Relaxed surfaces of LiSi2N3 (Cmc21)

Miller indices refer to the conventional cell with roughly a = 9.2 Å, b = 5.3 Å, c = 4.8 Å. A slab's termination, or an adsorbate's site, needn't be the most stable one. Unless it was free, the lattice is the bulk crystal's, which may come from another functional.

A (110) slab (6 Li, 18 N and 12 Si atoms), relaxed in r2SCAN:
36
Lattice="4.7782 0 0 0 5.3075 0 0 0 26.3523" pbc="T T F"
Li 0.052 4.511 6.972
N 0.707 1.137 7.066
N 2.89 4.574 7.336
Si 2.258 0.773 7.424
N 3.112 1.948 8.309
Si 0.07 1.74 8.526
Si 2.438 3.539 8.583
N 0.713 3.369 8.831
N 0.405 0.742 9.868
N 3.1 4.077 10.127
Si 0.051 4.419 10.083
Li 2.51 0.891 10.241
Li 0.105 1.744 11.618
N 0.712 3.848 11.614
Si 2.436 3.528 11.662
N 2.816 1.918 11.94
N 3.101 4.587 12.897
Si 0.048 4.384 13.15
Si 2.437 0.879 13.203
N 0.712 0.676 13.455
N 0.427 3.345 14.412
N 3.101 1.415 14.738
Si 0.047 1.735 14.69
Li 2.494 3.519 14.734
Li 0.121 4.372 16.111
N 0.711 1.186 16.225
Si 2.44 0.844 16.269
N 2.794 4.52 16.484
N 3.102 1.894 17.522
Si 0.049 1.724 17.769
Si 2.459 3.523 17.826
N 0.723 3.315 18.044
Si 4.647 4.489 18.928
N 0.501 0.689 19.016
N 3.096 4.126 19.286
Li 2.442 0.752 19.381

A (010) slab (8 Li, 24 N and 16 Si atoms), relaxed in r2SCAN:
48
Lattice="4.7782 0 0 0 9.2057 0 0 0 23.1566" pbc="T T F"
Li 2.365 0 6.96
N 3.091 1.825 6.998
N 3.091 7.381 6.998
Li 0.022 4.603 7.211
Si 4.62 1.5 7.433
Si 4.62 7.706 7.433
N 0.521 0 7.457
N 2.791 4.603 7.508
Si 2.461 3.052 8.012
Si 2.461 6.153 8.012
N 0.717 2.761 8.193
N 0.717 6.445 8.193
N 3.116 2.79 9.671
N 3.116 6.416 9.671
Si 0.055 3.086 9.821
Si 0.055 6.12 9.821
Li 0.179 0 9.954
N 2.885 0 10.176
N 0.459 4.603 10.39
Si 2.475 1.53 10.703
Li 2.515 4.603 10.699
Si 2.475 7.676 10.703
N 0.741 1.832 10.836
N 0.741 7.374 10.836
N 3.13 1.832 12.32
N 3.13 7.374 12.32
Si 0.086 1.53 12.454
Li 0.126 4.603 12.458
Si 0.086 7.676 12.454
N 2.848 4.603 12.766
N 0.496 0 12.981
Li 2.568 0 13.203
Si 2.444 3.086 13.335
Si 2.444 6.12 13.335
N 0.727 2.79 13.486
N 0.727 6.416 13.486
N 3.106 2.761 14.964
N 3.106 6.445 14.964
Si 0.071 3.052 15.144
Si 0.071 6.153 15.144
N 0.402 4.603 15.648
N 2.91 0 15.7
Si 2.23 1.5 15.723
Si 2.23 7.706 15.723
Li 2.411 4.603 15.946
Li 4.754 0 16.197
N 0.702 1.825 16.158
N 0.702 7.381 16.158
